Relaxed structures from a DFT study of interstitial Na in GaAlAs2 (P-4m2)

They can include metastable forms and reference structures, such as a clean host or a free molecule. Learned potentials proposed many of the starting structures, and made any amorphous part.

A periodic cell (Al12As24Ga12Na, charge +1), relaxed in r2SCAN:
49
Lattice="-4.0142 -8.0284 -5.6691 4.0142 -8.0284 5.6691 -8.0284 4.0142 5.6691" pbc="T T T"
Al -6.012 -6.038 -2.869
Al -1.998 -10.166 -2.723
Al -1.991 -5.852 -2.734
As -5.898 -3.994 -1.522
As -2.017 -12.129 -1.357
As -6.017 -8.01 -1.431
As -1.999 -8.008 -1.439
As -1.985 -3.891 -1.361
Ga -7.849 -4.007 -0.13
Ga -8.023 -8.018 -0.015
Ga -4.012 -8.007 -0.016
Ga -3.998 -3.986 0.038
Na -10.033 -3.995 1.345
As 0.016 -14.04 1.406
As -4.015 -10.011 1.403
As -0.003 -10.012 1.38
As -8.019 -6.014 1.411
As -4.01 -6.01 1.411
As -0.017 -6.007 1.397
As -8.016 -1.984 1.405
As -4.017 -1.976 1.428
As 0.005 -1.984 1.427
Al -6.02 -10.005 2.811
Al -2 -9.982 2.791
Al -6.013 -6 2.826
Al -2.009 -5.998 2.828
Al -6.019 -1.983 2.836
Al -2.007 -1.986 2.835
As -6.01 -12.023 4.2
As -6.024 -8.01 4.224
As -2.029 -8.006 4.228
As 1.889 -8.009 4.159
As -6.013 -3.994 4.223
As -2.011 -3.995 4.23
As -6.014 0.021 4.238
Ga 3.86 -8.02 5.523
Ga -8.01 -3.99 5.64
Ga -4.014 -3.997 5.65
Ga -8.001 -8.017 5.668
Ga -4.027 -8.007 5.65
Ga -0.051 -8.011 5.673
Ga -0.04 -4.004 5.686
Ga -7.984 0.024 5.686
As -4.007 -6.004 7.067
As -0.008 -6.011 7.089
As -4.008 -1.993 7.068
Al -6.025 -6 8.443
Al -6.028 -1.986 8.444
Al -2.013 -6.016 8.491

A periodic cell (Al12As24Ga12Na, charge -1), relaxed in r2SCAN:
49
Lattice="-4.0142 -8.0284 -5.6691 4.0142 -8.0284 5.6691 -8.0284 4.0142 5.6691" pbc="T T T"
Al -6.03 -5.994 -2.874
Al -2.036 -10.156 -2.751
Al -2.027 -5.866 -2.769
As -6.036 -7.998 -1.456
As -2.007 -8.009 -1.47
As -6.009 -3.995 -1.5
As -2.072 -12.11 -1.361
As -1.991 -3.904 -1.394
Ga -4.022 -8.018 -0.037
Ga -0.007 -8.014 -0.003
Ga -4.018 -3.963 -0.04
Ga -6.748 -4.012 0.917
Na -9.708 -3.997 1.086
As -0.005 -14.075 1.382
As -4.063 -10.011 1.392
As -0.059 -10.032 1.387
As -4.025 -6.009 1.372
As -0.043 -5.987 1.387
As -4.028 -1.953 1.4
As 0.007 -1.956 1.381
As -8.067 -6.193 1.518
As -8.052 -1.833 1.489
Al -6.1 -10.036 2.789
Al -2.051 -10.034 2.808
Al -6.031 -6 2.817
Al -2.04 -6.001 2.807
Al -6.036 -1.987 2.829
Al -2.008 -1.965 2.793
As -6.041 -12.03 4.114
As -6.052 -8.027 4.204
As -2.06 -8.014 4.208
As 1.882 -8.012 4.152
As -6.058 -3.999 4.244
As -2.047 -3.984 4.205
As -6.026 0.036 4.215
Ga -4.077 -8.008 5.619
Ga -0.066 -7.997 5.647
Ga -4.043 0.012 5.62
Ga -8.034 -8.037 5.66
Ga -4.052 -3.989 5.652
Ga -0.078 -4.016 5.691
Ga -7.997 0.041 5.659
As -4.055 -6.013 7.01
As -4.065 -1.973 7.024
As -0.051 -6.023 7.083
Al -6.055 -6.002 8.423
Al -6.06 -1.98 8.444
Al -2.088 -5.993 8.463
Ga -4.099 -4 11.095

A periodic cell (Al12As24Ga12Na, charge +1), relaxed in r2SCAN:
49
Lattice="-4.0142 -8.0284 -5.6691 4.0142 -8.0284 5.6691 -8.0284 4.0142 5.6691" pbc="T T T"
Al -6.033 -6.008 -2.796
Al -2.014 -6.024 -2.799
Al -2.01 -10.031 -2.7
As -2.005 -12.046 -1.358
As -6.005 -8.006 -1.382
As -1.998 -7.999 -1.364
As -6.005 -4.002 -1.4
As -2.028 -4.015 -1.404
Ga -0.059 -16.002 0.037
Ga -4.021 -12.027 0.038
Ga -7.99 -8.057 0.036
Ga -4.003 -8.015 0.046
Na -10.041 -6.004 0.028
Ga -0.057 -4.057 0.037
Ga -7.988 -3.958 0.02
Ga -4.012 -4.013 0.034
Ga 0 -12.027 0.056
Ga 0 -8.024 0.054
As -3.998 -10.022 1.448
As -8.05 -1.986 1.449
As -4.023 -2 1.434
As -0.008 -14.03 1.471
As 0 -10.026 1.465
As -7.951 -6.006 1.534
As -3.999 -6.01 1.456
As 0.002 -6.026 1.473
As -0.091 -2.004 1.534
Al -6.016 -9.946 2.811
Al -6.031 -2.072 2.812
Al -2.003 -10.021 2.872
Al 2 -10.03 2.874
Al -5.944 -6.009 2.93
Al -2.005 -6.015 2.875
Al 2.006 -6.001 2.878
Al -2.093 -2.003 2.931
As -6.034 -11.953 4.195
As -6.029 -0.067 4.203
As -6.029 -8.018 4.298
As -2.014 -8.02 4.275
As 1.985 -8.019 4.265
As -6.026 -4 4.302
As -2.014 -4.02 4.293
Ga -4.012 -8.022 5.69
Ga -0.012 -8.018 5.69
Ga -4.016 -4.01 5.705
As -4.05 -6.02 7.102
As 0.014 -6.014 7.103
As -4.027 -2.011 7.125
Al -2.019 -6.012 8.436

A periodic cell (Al24As48Ga24Na, charge +1), relaxed in r2SCAN:
97
Lattice="8.0284 0 -11.3381 4.0142 12.0426 -5.6691 8.0284 4.0142 11.3381" pbc="T T T"
Al 10.031 10.033 -14.167
As 10.034 8.025 -12.761
As 10.034 12.04 -12.761
As 14.052 12.04 -12.762
Ga 8.034 4.029 -11.347
Ga 12.016 8.011 -11.316
Ga 8.029 12.041 -11.34
Ga 12.035 12.039 -11.343
As 8.022 2.021 -9.917
As 8.029 6.024 -9.916
As 12.041 6.009 -9.903
As 8.035 10.033 -9.926
As 12.058 10.031 -9.928
As 16.049 14.039 -9.929
Al 6.015 2.006 -8.496
Al 10.032 6.054 -8.509
Al 10.048 10.017 -8.535
Al 14.057 10.03 -8.503
Al 14.053 14.049 -8.502
Al 10.037 2.161 -8.394
As 10.149 12.043 -7.156
As 6.022 4.017 -7.092
As 6.026 8.027 -7.096
As 10.037 8.047 -7.089
As 14.054 8.029 -7.091
As 6.026 12.04 -7.127
As 14.075 12.041 -7.096
As 10.039 4.113 -7.014
Ga 8.195 12.041 -5.78
Ga 4.022 8.009 -5.679
Ga 8.027 8.019 -5.678
Ga 12.046 8.035 -5.677
Ga 16.072 12.038 -5.669
Ga 8.001 4.027 -5.644
Ga 12.078 4.028 -5.639
Ga 12.098 12.041 -5.65
As 4.018 2.008 -4.256
As 8.042 2.006 -4.258
As 4.009 10.017 -4.251
Na 6.019 12.042 -4.303
As 4.014 6.012 -4.249
As 8.024 6.031 -4.234
As 12.043 6.041 -4.243
As 8.04 10.021 -4.243
As 12.05 10.031 -4.246
As 16.058 10.034 -4.248
As 16.059 14.042 -4.247
As 12.048 14.051 -4.246
Al 6.031 2.026 -2.864
Al 14.052 6.057 -2.854
Al 6.015 5.988 -2.839
Al 10.036 6.022 -2.83
Al 10.05 10.031 -2.827
Al 14.056 10.038 -2.833
Al 14.054 14.048 -2.832
Al 10.05 14.05 -2.824
Al 6.022 9.878 -2.726
As 13.943 4.013 -1.495
As 2.01 4.015 -1.429
As 6.019 3.997 -1.417
As 10.02 4.013 -1.425
As 10.042 8.025 -1.419
As 14.054 8.035 -1.415
As 10.043 12.04 -1.424
As 14.052 12.043 -1.425
As 6.028 7.928 -1.344
Ga 15.897 4.012 -0.12
Ga 4.008 4.021 -0.008
Ga 8.024 4.012 0.002
Ga 12 4.011 0.019
Ga 8.066 8.012 0.035
Ga 12.047 8.029 0.003
Ga 8.041 12.032 -0.005
Ga 12.05 12.037 -0.003
Ga 16.054 12.04 -0.005
As 4.026 2.019 1.428
As 8.04 6.005 1.439
As 12.046 6.023 1.422
As 8.034 10.034 1.424
As 12.045 10.034 1.421
As 12.045 14.046 1.414
Al 6.026 6.024 2.839
Al 10.046 6.016 2.845
Al 10.043 10.034 2.835
Al 14.05 10.034 2.831
Al 10.031 14.018 2.805
Al 14.054 14.035 2.815
As 6.027 4.018 4.249
As 10.041 4.009 4.249
As 10.034 8.028 4.243
As 10.044 12.04 4.247
Ga 8.035 4.012 5.666
Ga 8.031 8.031 5.667
Ga 12.038 8.027 5.66
As 8.031 6.021 7.083
Al 10.039 6.034 8.486
Al 10.035 10.036 8.499

A periodic cell (Al24As48Ga24Na, charge -1), relaxed in r2SCAN:
97
Lattice="8.0284 0 -11.3381 4.0142 12.0426 -5.6691 8.0284 4.0142 11.3381" pbc="T T T"
Al 10.07 10.043 -14.187
As 10.048 8.036 -12.768
As 10.049 12.041 -12.762
As 14.065 12.039 -12.786
Ga 8.058 4.008 -11.338
Ga 12.016 8.03 -11.288
Ga 8.045 12.042 -11.326
Ga 12.056 12.04 -11.347
As 8.054 1.974 -9.948
As 8.041 6.024 -9.924
As 12.036 6.037 -9.888
As 8.031 10.03 -9.916
As 12.044 10.048 -9.912
As 16.045 14.053 -9.936
Al 6.058 1.996 -8.511
Al 6.04 6.019 -8.501
Al 10.03 6.047 -8.49
Al 14.06 10.039 -8.515
Al 10.034 10.056 -8.494
Al 10.023 2.149 -8.41
As 6.03 12.051 -7.185
As 6.039 4.007 -7.094
As 6.037 8.041 -7.122
As 10.034 8.048 -7.082
As 14.042 8.036 -7.111
As 10.052 12.043 -7.113
As 14.131 12.046 -7.115
As 10.015 4.097 -7.002
Ga 4.026 4.004 -5.674
Ga 12.086 4.029 -5.668
Ga 4.057 8.033 -5.674
Ga 8.015 7.983 -5.676
Ga 12.05 8.04 -5.67
Ga 12.104 12.043 -5.733
Ga 16.105 12.045 -5.68
Ga 8.006 4.007 -5.614
Ga 9.329 12.037 -4.727
Na 6.378 12.038 -4.567
As 4.027 6.02 -4.255
As 12.037 6.036 -4.253
As 12.08 10.04 -4.259
As 16.076 10.045 -4.253
As 4.042 10.063 -4.28
As 12.081 14.042 -4.256
As 4.016 2.011 -4.244
As 8.027 1.991 -4.239
As 8.02 6.005 -4.221
As 8.01 9.86 -4.152
As 16.081 14.043 -4.246
Al 14.046 6.047 -2.858
Al 6.019 1.991 -2.819
Al 10.041 2.011 -2.84
Al 2.022 6.023 -2.839
Al 6.015 5.997 -2.82
Al 10.039 6.032 -2.824
Al 14.07 10.028 -2.837
Al 10.059 10.067 -2.841
Al 10.061 14.014 -2.835
Al 14.07 14.056 -2.834
Al 6.011 9.887 -2.739
As 13.935 4.016 -1.476
As 2.014 4.008 -1.448
As 6.012 4.002 -1.406
As 10.006 4.017 -1.426
As 10.079 8.036 -1.415
As 14.069 8.025 -1.411
As 10.05 12.034 -1.372
As 14.048 12.04 -1.426
As 6.004 7.944 -1.328
Ga 8.022 4.01 0.015
Ga 11.992 4.009 0.011
Ga 3.992 4.056 0
Ga 8.075 8.016 0.009
Ga 12.06 8.007 0.012
Ga 8.037 12.032 0.007
Ga 12.046 12.025 0.021
Ga 16.06 12.051 -0.012
As 8.042 6.017 1.434
As 12.064 6.008 1.438
As 8.039 10.025 1.422
As 12.064 10.013 1.433
As 12.039 14.04 1.398
As 3.997 2.173 1.52
Al 6.03 6.014 2.843
Al 10.05 6.014 2.845
Al 10.051 10.037 2.833
Al 10.031 14.038 2.799
Al 14.026 14.088 2.812
As 6.061 4.006 4.249
As 10.044 8.031 4.244
As 10.078 12.05 4.241
As 10.052 4.013 4.261
Ga 8.017 8.051 5.643
Ga 8.037 4.032 5.682
As 8.017 6.063 7.062
Al 10.006 5.999 8.479
Ga 7.96 4.013 11.116

A periodic cell (Al12As24Ga12Na, charge +1), relaxed in r2SCAN:
49
Lattice="-4.0142 -8.0284 -5.6691 4.0142 -8.0284 5.6691 -8.0284 4.0142 5.6691" pbc="T T T"
Na -4.015 -8.029 -2.834
Al -6.083 -5.968 -2.843
As -2.01 -12.057 -1.418
As -6.128 -8.032 -1.372
As -1.902 -8.023 -1.363
As -6.034 -3.998 -1.419
As -2.024 -4.005 -1.424
Ga -4.018 -12.034 0
Ga -8.038 -4.007 -0.004
Ga -4.026 -4.023 -0.008
Ga -4.018 -8.028 0.063
As -0.004 -13.957 1.36
As -4.012 -10.047 1.434
As 0.006 -10.038 1.443
As -8.005 -6.011 1.418
As -4.005 -6.006 1.428
As 0.01 -6.022 1.444
As 0.002 -2.104 1.364
As -8.006 -2 1.402
As -4.032 -2.017 1.397
Al -6.021 -10.033 2.834
Al -2.009 -10.028 2.841
Al -9.98 -6.067 2.836
Al -6.004 -6.021 2.836
Al -2.005 -6.027 2.839
Al -2.067 -2.065 2.832
Al -9.978 -1.961 2.825
Al -6.014 -2.015 2.826
As -6.013 -12.043 4.229
As -5.997 -8.025 4.23
As -2.003 -8.026 4.239
As 1.986 -8.037 4.233
As -5.998 -4.014 4.238
As -6.025 -0.005 4.221
As -2.006 -4.034 4.255
Ga -8.011 -7.944 5.608
Ga -8.032 -0.086 5.61
Ga -4.001 -8.019 5.664
Ga -0.006 -8.032 5.663
Ga -7.93 -4.015 5.734
Ga -4.007 -4.026 5.672
Ga -4.102 -0.012 5.732
As -4.015 -6.026 7.089
As -0.026 -6.021 7.067
As -4.015 -2.03 7.103
Al -6.008 -6.025 8.501
Al -2.014 -6.018 8.496
Al -6.01 -2.015 8.514
Ga -4.02 -4.017 11.27

A periodic cell (Al12As24Ga12Na, charge -1), relaxed in r2SCAN:
49
Lattice="-4.0142 -8.0284 -5.6691 4.0142 -8.0284 5.6691 -8.0284 4.0142 5.6691" pbc="T T T"
Al -2.011 -10.049 -2.822
Al -6.12 -5.973 -2.766
Al -2.001 -5.945 -2.748
As -2.019 -12.06 -1.433
As -6.032 -8.029 -1.435
As -1.998 -8.008 -1.445
As -6.091 -3.981 -1.344
As -1.953 -3.991 -1.329
Ga -0.027 -11.949 -0.019
Ga -4.005 -8.014 -0.033
Ga -0.005 -7.972 -0.003
Ga -8.063 -3.954 0.048
Ga -4.019 -4.016 -0.013
Ga 0.023 -4.068 0.111
Na 0.084 -15.397 0.419
As -3.99 -10.019 1.376
As -0.008 -9.953 1.36
As -8.048 -6.021 1.411
As -4.033 -6.022 1.415
As -4.029 -2.015 1.415
As -0.017 -6.051 1.472
As -8.076 -1.95 1.457
As 0.003 -2.04 1.477
As -0.044 -13.344 1.931
Al -1.996 -10.061 2.817
Al -5.994 -10.031 2.789
Al 1.984 -10.047 2.806
Al 2.006 -6.051 2.842
Al -6.043 -6.023 2.825
Al -6.031 -1.997 2.826
Al -2.014 -2.016 2.826
Al -2.04 -6.043 2.852
As -5.939 -11.986 4.18
As -2.045 -8.063 4.237
As -6.055 -8.037 4.214
As 1.934 -8.031 4.217
As -6.045 -4.004 4.215
As -2.022 -4.017 4.231
As -6.018 -0.023 4.264
Ga -8.032 2.49 4.579
Ga -0.024 -8.051 5.644
Ga -4.05 -8.023 5.638
Ga -4.031 -4.022 5.628
Ga -0.009 -4.028 5.666
Ga -4.018 -0.022 5.673
As -4.029 -6.015 7.029
As -0.027 -6.05 7.068
As -4.017 -2.032 7.084
Al -2.033 -6.02 8.504

A periodic cell (Al12As24Ga12Na, charge +1), relaxed in DD-RSH-CAM:
49
Lattice="-4.0142 -8.0284 -5.6691 4.0142 -8.0284 5.6691 -8.0284 4.0142 5.6691" pbc="T T T"
Al -6.012 -6.038 -2.87
Al -1.998 -10.167 -2.724
Al -1.991 -5.852 -2.734
As -5.899 -3.994 -1.53
As -2.018 -12.13 -1.364
As -6.017 -8.011 -1.439
As -2 -8.008 -1.446
As -1.985 -3.891 -1.369
Ga -7.85 -4.006 -0.129
Ga -8.023 -8.018 -0.014
Ga -4.012 -8.006 -0.015
Ga -3.999 -3.986 0.038
Na -10.033 -3.995 1.345
As 0.017 -14.04 1.413
As -4.014 -10.011 1.41
As -0.003 -10.011 1.387
As -8.019 -6.013 1.418
As -4.01 -6.009 1.418
As -0.017 -6.006 1.404
As -8.015 -1.984 1.412
As -4.016 -1.975 1.435
As 0.005 -1.984 1.434
Al -6.02 -10.005 2.81
Al -1.999 -9.983 2.791
Al -6.012 -6.001 2.826
Al -2.009 -5.999 2.827
Al -6.019 -1.983 2.836
Al -2.007 -1.986 2.835
As -6.011 -12.024 4.192
As -6.024 -8.01 4.217
As -2.029 -8.007 4.221
As 1.889 -8.009 4.152
As -6.013 -3.994 4.216
As -2.011 -3.995 4.223
As -6.014 0.021 4.231
Ga 3.86 -8.02 5.523
Ga -8.011 -3.99 5.64
Ga -8.002 -8.016 5.668
Ga -4.027 -8.007 5.651
Ga -0.052 -8.011 5.674
Ga -4.014 -3.997 5.651
Ga -0.041 -4.003 5.687
Ga -7.984 0.025 5.687
As -4.007 -6.003 7.074
As -0.007 -6.011 7.096
As -4.008 -1.993 7.075
Al -6.024 -6.001 8.443
Al -6.028 -1.987 8.444
Al -2.013 -6.017 8.49

A periodic cell (Al12As24Ga12Na, charge -1), relaxed in DD-RSH-CAM:
49
Lattice="-4.0142 -8.0284 -5.6691 4.0142 -8.0284 5.6691 -8.0284 4.0142 5.6691" pbc="T T T"
Al -6.022 -5.992 -2.878
Al -2.035 -5.867 -2.77
Al -2.038 -10.158 -2.748
As -6.028 -7.996 -1.468
As -2.005 -8.008 -1.481
As -6.025 -3.993 -1.506
As -2.075 -12.119 -1.359
As -1.982 -3.898 -1.399
Ga -0.007 -12.06 0
Ga -4.017 -8.016 -0.037
Ga -0.008 -8.009 -0.001
Ga -4.02 -3.964 -0.05
Ga -6.755 -4.011 0.91
Na -9.695 -4.004 1.081
As -0.001 -14.103 1.376
As -4.067 -10.008 1.402
As -0.055 -10.029 1.391
As -4.028 -6.003 1.372
As -0.05 -5.98 1.395
As -4.035 -1.961 1.407
As 0.01 -1.933 1.386
As -8.062 -6.191 1.527
As -8.054 -1.837 1.497
Al -6.101 -10.05 2.793
Al -2.052 -10.032 2.804
Al -6.023 -6.005 2.824
Al -2.047 -6.001 2.811
Al -6.037 -1.988 2.839
Al -2.009 -1.967 2.79
As -5.996 -12.025 4.13
As -6.067 -8.043 4.194
As -2.064 -8.018 4.202
As 1.864 -8.011 4.152
As -6.058 -4.004 4.238
As -2.045 -3.982 4.2
As -6.026 0.051 4.202
Ga -4.087 -8.015 5.608
Ga -4.042 0.018 5.609
Ga -0.078 -7.996 5.658
Ga -4.05 -3.99 5.654
Ga -0.082 -4.018 5.701
Ga -7.991 0.054 5.663
As -4.053 -6.023 7.008
As -4.061 -1.962 7.023
As -0.054 -6.021 7.107
Al -6.049 -5.998 8.42
Al -6.057 -1.983 8.439
Al -2.095 -5.974 8.471
Ga -4.088 -4.003 11.07

A periodic cell (Al12As24Ga12Na, charge +1), relaxed in HSE06:
49
Lattice="-4.0142 -8.0284 -5.6691 4.0142 -8.0284 5.6691 -8.0284 4.0142 5.6691" pbc="T T T"
Al -6.016 -6.033 -2.865
Al -1.996 -10.155 -2.733
Al -1.99 -5.863 -2.735
As -5.913 -3.993 -1.512
As -2.017 -12.115 -1.372
As -6.018 -8.01 -1.434
As -2 -8.009 -1.426
As -1.992 -3.902 -1.374
Ga -7.861 -4.001 -0.127
Ga -4.018 -8.005 -0.011
Ga -4.001 -3.984 0.034
As 0.012 -14.032 1.41
As -4.012 -10.014 1.402
As -0.001 -10.014 1.383
As -8.011 -6.019 1.408
As -4.009 -6.005 1.411
As -0.012 -6.003 1.4
Na -10.026 -3.994 1.351
As -8.009 -1.975 1.407
As -4.015 -1.974 1.423
As 0.001 -1.993 1.424
Al -6.019 -10.004 2.807
Al -1.999 -9.988 2.792
Al -6.008 -6.001 2.829
Al -2.007 -6 2.827
Al -6.013 -1.985 2.837
Al -2.01 -1.987 2.836
As -6.015 -12.027 4.19
As -6.027 -8.012 4.225
As -2.026 -8.01 4.225
As 1.904 -8.011 4.168
As -6.013 -3.995 4.227
As -2.01 -3.997 4.229
As -6.017 0.019 4.238
Ga 3.867 -8.017 5.533
Ga -4.025 -8.002 5.647
Ga -8.008 -3.99 5.649
Ga -8.008 -8.014 5.665
Ga -0.048 -8.008 5.669
Ga -4.013 -3.997 5.652
Ga -0.036 -4.003 5.681
Ga -7.994 0.02 5.679
Ga -4.009 0.005 5.653
As -4.011 -6.003 7.069
As -0.004 -6.01 7.085
As -4.012 -1.994 7.073
Al -6.026 -5.999 8.449
Al -2.011 -6.022 8.484
Al -6.029 -1.989 8.452

A periodic cell (Al12As24Ga12Na, charge -1), relaxed in HSE06:
49
Lattice="-4.0142 -8.0284 -5.6691 4.0142 -8.0284 5.6691 -8.0284 4.0142 5.6691" pbc="T T T"
Al -6.022 -5.991 -2.875
Al -2.037 -10.161 -2.751
Al -2.032 -5.866 -2.773
As -6.032 -7.997 -1.462
As -2.007 -8.01 -1.477
As -6.01 -3.992 -1.5
As -2.073 -12.118 -1.356
As -1.98 -3.902 -1.395
Ga -0.006 -12.057 -0.001
Ga -4.021 -8.013 -0.038
Ga -0.009 -8.009 -0.004
Ga -4.013 -3.963 -0.045
Ga -6.749 -4.011 0.915
Na -9.699 -4.006 1.069
As -0.004 -14.097 1.372
As -4.064 -10.005 1.398
As -0.052 -10.027 1.386
As -4.026 -6.004 1.371
As -0.047 -5.983 1.391
As -4.035 -1.957 1.402
As 0.006 -1.94 1.382
As -8.059 -6.197 1.524
As -8.052 -1.832 1.493
Al -6.102 -10.044 2.789
Al -2.048 -10.033 2.805
Al -6.024 -6.004 2.825
Al -2.045 -6.002 2.811
Al -6.037 -1.989 2.839
Al -2.011 -1.968 2.792
As -6.029 -12.027 4.116
As -6.061 -8.04 4.202
As -2.064 -8.018 4.207
As 1.861 -8.011 4.157
As -6.056 -4.004 4.246
As -2.043 -3.984 4.206
As -6.025 0.048 4.21
Ga -4.084 -8.009 5.614
Ga -4.043 0.013 5.615
Ga -0.079 -7.993 5.657
Ga -4.048 -3.991 5.654
Ga -0.079 -4.014 5.7
Ga -7.991 0.05 5.663
As -4.055 -6.019 7.005
As -4.061 -1.968 7.019
As -0.052 -6.019 7.099
Al -6.049 -5.999 8.423
Al -6.056 -1.983 8.441
Al -2.096 -5.981 8.466
Ga -4.101 -4.002 11.075

A periodic cell (Al12As24Ga12Na, charge +1), relaxed in DD-RSH-CAM:
49
Lattice="-4.0142 -8.0284 -5.6691 4.0142 -8.0284 5.6691 -8.0284 4.0142 5.6691" pbc="T T T"
Al -6.007 -6.03 -2.872
Al -2.015 -10.159 -2.729
Al -1.99 -5.853 -2.746
As -5.927 -3.99 -1.527
As -2.012 -12.119 -1.386
As -6.02 -8.001 -1.435
As -2.005 -8.002 -1.432
As -2.01 -3.893 -1.39
Ga -7.87 -4.05 -0.12
Ga -4.017 -8.012 -0.004
Ga -4.021 -4 0.02
As 0.013 -14.047 1.398
As -4.007 -10.015 1.41
As -0.009 -10.023 1.395
As -8.015 -6.028 1.437
As -4.01 -6.008 1.422
As -0.022 -6.004 1.402
Na -10.036 -4.014 1.407
As -8.008 -2.002 1.412
As -4.011 -1.984 1.425
As -0.007 -1.981 1.407
Al -6.008 -9.991 2.817
Al -2.003 -9.97 2.803
Al -6.003 -5.987 2.843
Al -2.009 -5.983 2.835
Al -6.01 -1.975 2.837
Al -2.006 -1.973 2.831
As 1.896 -8.001 4.127
As -6.002 -12.023 4.186
As -6.017 -8 4.23
As -2.009 -7.993 4.229
As -6.018 -3.981 4.233
As -2.009 -3.979 4.228
As -6.023 0.027 4.238
Ga 3.869 -8.014 5.472
Ga -8.016 -8.022 5.666
Ga -4.011 -8.021 5.66
Ga -0.016 -8.013 5.674
Ga -8.024 -4.003 5.662
Ga -4.014 -4.006 5.665
Ga -0.018 -4.001 5.671
Ga -8.023 0.014 5.672
Ga -4.014 0.003 5.665
As -3.999 -6.013 7.078
As 0.006 -6.006 7.086
As -3.998 -1.997 7.083
Al -6.022 -5.996 8.432
Al -6.029 -1.976 8.428
Al -1.998 -6.016 8.485

A periodic cell (Al12As24Ga12Na, charge -1), relaxed in DD-RSH-CAM:
49
Lattice="-4.0142 -8.0284 -5.6691 4.0142 -8.0284 5.6691 -8.0284 4.0142 5.6691" pbc="T T T"
Al -6.044 -5.997 -2.883
Al -2.029 -10.147 -2.766
Al -2.064 -5.876 -2.771
As -6.026 -7.989 -1.453
As -2.013 -8.01 -1.475
As -5.981 -3.986 -1.55
As -2.04 -12.114 -1.398
As -2.005 -3.91 -1.404
Ga -4.014 -8.019 -0.014
Ga -4.022 -3.994 -0.016
Ga -6.73 -3.945 0.839
Na -9.782 -4.018 1.069
As -0.031 -14.093 1.371
As -4.063 -10.015 1.405
As -0.059 -10.031 1.378
As -4.026 -6.016 1.402
As -0.059 -5.996 1.391
As -4.029 -1.967 1.417
As -0.012 -1.966 1.388
As -8.049 -6.136 1.507
As -8.068 -1.851 1.516
Al -6.101 -10.04 2.803
Al -2.045 -10.014 2.796
Al -6.033 -5.999 2.832
Al -2.042 -6.003 2.828
Al -6.036 -1.966 2.848
Al -2.015 -1.96 2.808
As -6.076 -12.022 4.125
As 1.848 -8.018 4.117
As -6.029 -8.034 4.21
As -2.044 -8.018 4.219
As -6.044 -3.991 4.23
As -2.022 -3.981 4.206
As -6.015 0.059 4.226
Ga -8.02 -8.04 5.659
Ga -4.045 -8.02 5.651
Ga -0.039 -8.013 5.667
Ga -8.03 -4.005 5.659
Ga -4.031 -3.999 5.655
Ga -0.021 -4.006 5.671
Ga -8.015 0.023 5.655
Ga -4.023 0.022 5.65
As -4.05 -6.016 7.024
As -4.054 -1.974 7.03
As -0.054 -6.014 7.083
Al -6.061 -6.015 8.409
Al -6.062 -1.984 8.417
Al -2.088 -5.972 8.475
Ga -4.166 -4.022 11.096
